Relaxed surfaces of CaLaScHfO6 (P21)

Miller indices refer to the conventional cell with roughly a = 5.6 Å, b = 5.8 Å, c = 8.1 Å, beta = 90.0°. A slab's termination, or an adsorbate's site, needn't be the most stable one. Unless it was free, the lattice is the bulk crystal's, which may come from another functional.

A (001) slab (4 Ca, 4 Hf, 4 La, 24 O and 4 Sc atoms), relaxed in r2SCAN with the first 14 atoms held:
40
Lattice="5.6339 0 0 0 5.7613 0 0 0 30.1567" pbc="T T F"
Hf 4.209 2.876 12.345
Sc 1.406 5.754 12.329
O 2.519 1.747 12.652
O 3.122 4.61 12.669
Ca 4.156 0.254 14.281
O 4.814 2.612 14.264
Ca 1.452 3.135 14.264
O 0.794 5.492 14.28
O 2.486 1.729 15.876
O 3.089 4.628 15.893
Sc 4.202 2.873 16.216
Hf 1.399 5.756 16.199
O 5.387 1.189 16.726
O 0.225 4.094 16.738
O 2.544 1.648 8.025
O 3.054 4.529 8.015
Sc 4.124 2.82 8.276
Hf 1.512 5.71 8.285
O 5.49 1.264 8.66
O 0.144 4.175 8.651
O 1.892 0.067 10.227
La 1.313 2.664 10.172
La 4.323 5.531 10.179
O 3.718 2.975 10.266
O 5.404 1.23 11.782
O 0.204 4.091 11.789
O 1.905 0.148 18.278
La 1.324 2.612 18.301
O 3.693 3.023 18.314
La 4.265 5.495 18.294
O 5.296 1.148 19.946
O 0.258 4.006 19.953
Sc 1.434 0.025 20.435
Hf 4.152 2.894 20.423
O 2.411 1.845 20.658
O 3.188 4.687 20.686
Ca 4.43 0.3 22.114
Ca 1.206 3.243 22.103
O 4.712 2.573 22.316
O 0.889 5.451 22.323

A (100) slab (4 Ca, 4 Hf, 4 La, 24 O and 4 Sc atoms), relaxed in r2SCAN:
40
Lattice="5.7613 0 0 0 8.056 0 0 0 26.4471" pbc="T T F"
O 3.797 2.047 8.172
O 3.753 5.977 8.195
O 0.318 0.014 8.432
Ca 2.633 8.028 8.786
La 2.733 4.04 8.89
Sc 5.523 6.174 9.037
Hf 5.557 1.864 9.071
O 0.165 3.972 9.12
O 1.693 1.754 10.123
O 1.692 6.285 10.176
O 4.75 1.613 10.821
O 4.734 6.412 10.844
O 3.176 4.036 11.189
Sc 2.897 1.963 11.775
La 5.618 4.033 11.832
Hf 2.916 6.1 11.787
Ca 0.327 8.034 11.809
O 2.664 8.036 12.373
O 1.284 2.51 13.017
O 1.319 5.516 13.017
O 4.2 2.522 13.43
O 4.164 5.527 13.43
O 5.545 0.002 14.074
Ca 3.207 0.004 14.638
La 2.738 4.005 14.615
Hf 0.035 1.938 14.66
Sc 0.016 6.075 14.672
O 0.295 4.002 15.258
O 1.853 1.626 15.603
O 1.869 6.425 15.626
O 4.572 1.753 16.271
O 4.574 6.284 16.324
O 3.045 4.065 17.327
Sc 2.643 1.864 17.411
Hf 2.676 6.174 17.376
La 5.614 3.998 17.557
Ca 5.514 0.009 17.661
O 3.198 8.023 18.015
O 0.873 2.061 18.252
O 0.917 5.99 18.275

A (010) slab (4 Ca, 4 Hf, 4 La, 24 O and 4 Sc atoms), relaxed in r2SCAN with the first 16 atoms held:
40
Lattice="5.6339 0 0 0.013 8.056 0 0 0 26.6471" pbc="T T F"
La 4.295 4.03 11.594
O 0.82 8.048 11.583
Sc 1.419 1.944 11.845
Hf 1.425 6.129 11.847
O 1.938 4.047 11.992
Ca 4.182 8.048 12.107
O 5.413 5.603 13.041
O 5.395 2.466 13.066
O 2.532 1.62 13.6
O 2.512 6.452 13.581
O 4.827 0.008 14.464
La 1.352 4.026 14.475
Hf 4.222 1.927 14.728
Sc 4.228 6.112 14.726
O 3.709 4.009 14.873
Ca 1.465 0.008 14.987
O 2.335 1.874 8.116
O 2.309 6.16 8.131
O 4.745 0.017 8.659
La 1.488 4.069 8.7
O 3.883 4.002 9.022
Sc 4.054 6.177 9.03
Hf 4.063 1.864 9.065
Ca 1.331 8.034 9.092
O 0.23 2.44 10.094
O 0.262 5.606 10.15
O 3.198 1.626 10.79
O 3.184 6.399 10.802
O 0.306 2.402 15.834
O 0.337 5.672 15.844
O 3.155 1.639 16.46
O 3.148 6.403 16.51
O 1.081 8.046 17.413
Sc 1.278 2.031 17.549
La 4.263 3.99 17.494
Hf 1.305 6.021 17.509
Ca 4.405 0.027 17.765
O 1.92 4.051 17.786
O 5.193 2.145 18.494
O 5.247 5.908 18.521

A (112) slab (8 Ca, 8 Hf, 8 La, 48 O and 8 Sc atoms), relaxed in r2SCAN with the first 32 atoms held:
80
Lattice="8.0581 0 0 -0.1711 11.3996 0 0 0 26.6791" pbc="T T F"
O 5.172 6.327 11.37
La 0.95 3.657 11.827
La 5.067 3.723 11.766
O 5.268 0.136 11.943
Hf 7.256 0.65 11.864
Sc 3.235 0.67 11.868
O 1.203 1.264 11.994
Sc 3.14 6.462 11.974
Hf 7.181 6.48 11.98
Ca 5.343 9.171 12.028
Ca 1.235 9.102 12.073
O 1.122 6.4 12.516
O 3.381 8.28 12.917
O 6.883 4.684 13.03
O 7.565 10.413 13.041
O 3.704 2.346 13.166
O 6.569 7.66 13.513
O 3.617 5.259 13.632
O 7.002 1.791 13.668
O 2.779 10.996 13.678
O 1.233 3.477 14.217
La 1.128 0.873 14.613
La 5.069 0.807 14.674
Hf 3.146 9.2 14.71
Sc 7.183 9.22 14.714
Hf 3.242 3.63 14.827
Sc 7.259 3.612 14.821
O 1.158 8.686 14.79
O 5.151 9.814 14.841
Ca 1.404 6.321 14.874
Ca 5.355 6.252 14.919
O 5.241 3.55 15.363
O 6.973 1.651 8.113
O 2.92 5.379 8.059
O 6.898 7.334 8.195
O 3.023 11.296 8.24
O 1.046 9.075 8.55
Ca 0.997 0.743 8.791
La 1.004 6.591 8.881
Sc 7.136 3.289 9.035
La 4.93 6.529 8.992
Ca 5.284 0.561 9.147
O 1.209 3.061 9.065
Hf 3.127 3.668 9.106
O 5.206 4.103 9.114
Sc 7.117 9.142 9.163
Hf 2.924 9.59 9.162
O 4.999 9.284 9.298
O 2.827 7.545 10.084
O 7.264 11.037 10.067
O 3.738 2.022 10.261
O 7.713 5.228 10.299
O 2.895 4.667 10.798
O 2.505 10.425 10.84
O 6.945 2.475 10.872
O 7.471 8.18 10.868
O 7.486 5.449 15.667
O 3.008 1.792 15.788
O 3.56 7.502 15.782
O 7.625 10.896 15.935
O 7.703 2.302 16.417
O 2.629 4.804 16.371
O 2.92 10.359 16.517
O 6.887 8.115 16.557
O 5.364 0.638 17.344
O 5.218 5.975 17.546
Hf 7.289 6.148 17.474
Sc 3.238 6.547 17.515
La 5.093 9.355 17.5
Hf 7.442 0.548 17.554
Sc 3.284 1.006 17.633
O 1.128 6.865 17.624
La 1.123 9.218 17.609
Ca 5.375 3.601 17.721
Ca 1.332 3.357 17.776
O 1.306 0.797 18.105
O 3.466 2.728 18.439
O 7.477 4.452 18.414
O 3.314 8.312 18.473
O 7.123 10.209 18.544

A (11-2) slab (8 Ca, 8 Hf, 8 La, 48 O and 8 Sc atoms), relaxed in r2SCAN with the first 32 atoms held:
80
Lattice="8.0581 0 0 0.1893 11.3864 0 0 0 26.6544" pbc="T T F"
O 5.133 5.051 11.367
La 0.941 7.731 11.824
La 5.058 7.67 11.757
Hf 3.233 10.73 11.851
Sc 7.25 10.724 11.868
O 5.232 11.266 11.93
Ca 5.325 2.238 12.009
Hf 3.128 4.921 11.981
Sc 7.165 4.925 11.961
O 1.224 10.121 12.003
Ca 1.217 2.283 12.078
O 1.14 5.001 12.494
O 3.363 3.127 12.9
O 6.88 6.735 13.034
O 7.537 0.996 13.071
O 3.694 9.07 13.135
O 6.551 3.724 13.52
O 2.746 0.393 13.646
O 3.608 6.098 13.617
O 6.993 9.571 13.69
O 1.194 7.898 14.216
La 1.119 10.517 14.607
Sc 3.122 2.184 14.718
Hf 7.162 2.191 14.701
La 5.06 10.578 14.673
O 1.104 2.727 14.78
Sc 3.226 7.771 14.811
Hf 7.247 7.768 14.83
O 5.153 1.581 14.853
Ca 1.386 5.085 14.859
Ca 5.336 5.13 14.928
O 5.259 7.847 15.344
O 6.765 9.66 8.038
O 2.942 5.972 8.074
O 3.074 0.186 8.217
O 6.884 4.037 8.193
O 1.016 2.384 8.565
La 1.048 4.867 8.873
La 4.904 4.892 8.99
Hf 7.13 8.12 9.048
Sc 2.942 1.865 9.12
Sc 3.111 7.705 9.073
O 1.147 8.305 9.053
Ca 1.368 10.701 9.092
Ca 5.237 10.906 9.113
Hf 7.151 2.249 9.202
O 5.229 7.292 9.173
O 5.063 2.139 9.367
O 7.287 0.355 9.996
O 2.812 3.898 10.147
O 7.691 6.2 10.244
O 3.611 9.46 10.253
O 2.385 0.897 10.765
O 2.89 6.724 10.84
O 6.93 8.921 10.833
O 7.454 3.169 10.89
O 7.468 5.955 15.662
O 3.516 3.912 15.788
O 3.01 9.605 15.806
O 7.609 0.515 15.914
O 2.618 6.575 16.41
O 7.743 9.063 16.379
O 6.85 3.259 16.491
O 2.906 0.991 16.568
O 5.314 10.76 17.345
La 5.117 1.991 17.494
Hf 3.207 4.837 17.479
Sc 7.275 5.249 17.526
La 1.022 2.128 17.596
O 1.135 4.514 17.62
O 5.142 5.438 17.557
Hf 3.259 10.402 17.588
Sc 7.433 10.828 17.573
Ca 5.383 7.74 17.737
Ca 1.251 7.955 17.769
O 1.343 10.671 18.093
O 7.426 6.956 18.412
O 7.096 1.208 18.515
O 3.343 3.117 18.496
O 3.443 8.685 18.462

A (111) slab (6 Ca, 6 Hf, 6 La, 36 O and 6 Sc atoms), relaxed in r2SCAN with the first 23 atoms held:
60
Lattice="8.0581 0 0 3.948 9.0111 0 0 0 26.9214" pbc="T T F"
O 3.607 2.595 11.421
O 9.207 6.212 11.437
O 7.642 8.694 11.899
Ca 5.345 3.943 12.329
Ca 9.453 3.994 12.264
O 1.224 1.089 12.539
O 10.941 8.326 12.551
O 3.617 5.493 12.833
Hf 3.233 1.426 13.069
Sc 7.25 1.407 13.069
O 6.889 6.247 13.253
O 7.491 3.43 13.389
O 5.232 1.52 13.603
La 5.067 7.754 13.737
La 9.008 7.71 13.816
O 2.621 3.03 14.151
O 2.935 0.054 14.632
O 9.261 5.493 14.73
Sc 3.235 4.889 14.798
Hf 7.256 4.869 14.801
O 7.727 0.79 15.022
O 5.268 4.407 15.038
O 3.704 6.889 15.5
O 7.255 4.685 8.038
Ca 5.631 6.044 8.811
Ca 9.101 5.708 8.93
O 5.169 2.692 8.965
O 2.749 1.213 9.103
O 7.553 7.288 9.345
Sc 3.203 3.112 9.537
Hf 7.015 3.374 9.489
O 3.365 5.251 9.612
O 10.846 8.074 9.618
O 9.109 3.384 9.849
La 4.906 0.4 9.918
La 0.907 0.558 10.249
O 6.48 4.848 10.641
O 6.944 1.795 10.918
O 5.142 7.301 11.05
Hf 3.139 6.703 11.121
Sc 7.188 6.765 11.257
Ca 1.239 2.107 15.899
Ca 5.643 2.102 15.897
O 7.048 6.581 16.076
O 9.265 8.353 16.3
O 7.71 3.708 16.415
Sc 7.198 8.615 16.519
O 3.033 4.448 16.86
Hf 11.329 8.588 16.876
O 3.435 1.618 16.985
O 5.318 8.528 17.164
La 9.183 5.902 17.422
La 5.18 5.944 17.511
O 7.048 1.398 17.675
Hf 3.265 3.089 18.212
O 11.115 7.07 18.18
Sc 7.349 3.335 18.407
O 5.152 3.601 18.545
O 7.293 5.371 18.598
O 9.419 3.308 18.752

A (001) slab (8 Ca, 8 Hf, 8 La, 48 O and 8 Sc atoms), relaxed in r2SCAN:
80
Lattice="5.7613 0 0 0 11.2677 0 0 0 31.7893" pbc="T T F"
O 3.102 7.582 7.826
O 0.238 9.317 7.806
La 5.488 7.157 8.063
La 2.565 9.796 8.056
O 1.348 0.242 9.288
O 4.204 5.428 9.339
O 1.121 5.883 9.442
O 3.986 11.052 9.427
Hf 2.866 6.861 9.809
Sc 5.738 10.059 9.788
Hf 2.854 1.384 10.119
Sc 5.739 4.231 10.08
O 4.626 8.173 10.126
O 1.778 8.708 10.105
O 4.431 2.643 10.442
O 1.571 2.956 10.438
O 2.649 6.459 11.808
Ca 0.281 7.198 11.776
Ca 3.179 9.661 11.761
O 5.513 10.49 11.827
O 2.62 0.711 11.913
Ca 0.207 1.529 11.897
Ca 3.1 4.141 11.873
O 5.506 4.9 11.92
O 4.606 8.214 13.417
O 1.709 8.753 13.411
O 4.603 2.575 13.517
O 1.71 3.116 13.5
Hf 0.005 9.885 13.748
Hf 5.759 4.246 13.833
Sc 2.881 7.053 13.775
Sc 2.874 1.421 13.861
O 1.206 0.235 14.338
O 1.228 5.858 14.341
O 4.112 5.426 14.355
O 4.135 11.07 14.358
O 0.146 9.35 15.847
La 5.52 1.364 15.908
O 3.026 1.957 15.942
O 0.147 3.717 15.9
La 2.642 4.303 15.908
La 5.522 7.004 15.881
O 3.028 7.59 15.889
La 2.639 9.943 15.881
O 1.254 0.237 17.432
O 4.109 5.448 17.448
O 1.231 5.88 17.435
O 4.086 11.072 17.451
Sc 5.755 9.886 17.929
Hf 2.885 1.421 18.041
Sc 0.001 4.254 18.014
Hf 2.878 7.061 17.956
O 4.59 8.191 18.29
O 1.722 8.732 18.272
O 4.59 2.553 18.378
O 1.725 3.092 18.373
O 2.625 6.407 19.87
Ca 0.219 7.166 19.917
Ca 3.088 9.778 19.892
O 5.501 10.595 19.876
O 2.633 0.817 19.962
Ca 0.299 1.646 20.028
Ca 3.161 4.109 20.014
O 5.53 4.848 19.981
O 1.551 8.664 21.347
O 4.452 8.35 21.351
O 4.658 2.599 21.685
O 1.746 3.134 21.663
Sc 2.858 7.076 21.709
Hf 5.734 9.923 21.671
Sc 2.857 1.248 22.001
Hf 5.747 4.446 21.98
O 4.001 5.424 22.347
O 1.105 0.254 22.362
O 1.323 5.879 22.451
O 4.228 11.065 22.502
La 5.446 1.511 23.733
La 2.608 4.15 23.726
O 3.118 1.99 23.983
O 0.221 3.725 23.963
